Relaxed surfaces of Zn2AlScS5 (R3m)

Miller indices refer to the conventional cell with roughly a = 3.7 Å, c = 45.3 Å. A slab's termination, or an adsorbate's site, needn't be the most stable one. Unless it was free, the lattice is the bulk crystal's, which may come from another functional.

A (0001) slab (1 Al, 5 S, 1 Sc and 2 Zn atoms), relaxed in r2SCAN+rVV10 with the first 2 atoms held:
9
Lattice="3.8626 0 0 -1.9313 3.3451 0 0 0 26.231" pbc="T T F"
Sc 0 0 11.871
S 1.931 1.115 13.216
S 0 0 7.534
Zn 0 2.23 8.047
S 0 2.23 10.634
Zn 1.931 1.115 15.42
S 0 2.23 16.332
Al 0 2.23 18.564
S 1.931 1.115 19.338

A (0001) slab (4 Al, 20 S, 4 Sc and 8 Zn atoms), relaxed in r2SCAN+rVV10 with the first 16 atoms held:
36
Lattice="3.8626 0 0 0 13.3804 0 0 0 29.4677" pbc="T T F"
S 1.931 1.115 13.178
S 0 4.46 13.178
S 1.931 7.805 13.178
S 0 11.15 13.178
Zn 0 0 13.932
Zn 1.931 3.345 13.932
Zn 0 6.69 13.932
Zn 1.931 10.035 13.932
S 0 0 16.256
S 1.931 3.345 16.256
S 0 6.69 16.256
S 1.931 10.035 16.256
Sc 1.931 1.115 17.599
Sc 0 4.46 17.599
Sc 1.931 7.805 17.599
Sc 0 11.15 17.599
S 0 11.189 7.302
Zn 0 0.004 7.554
S 1.931 1.26 7.8
Al 0 11.05 9.424
Al 1.931 1.04 10.052
S 1.931 3.547 10.181
S 0 6.733 10.168
S 1.931 9.976 10.242
S 0 13.21 10.527
Al 0 4.526 10.941
Al 1.931 7.851 10.928
S 1.931 12.279 18.868
S 0 2.316 18.951
S 0 8.761 19.033
S 1.931 5.597 19.083
Zn 0 6.833 20.206
Zn 0 2.548 21.194
Zn 1.931 5.023 22.235
S 1.931 2.776 22.345
S 0 6.248 22.349
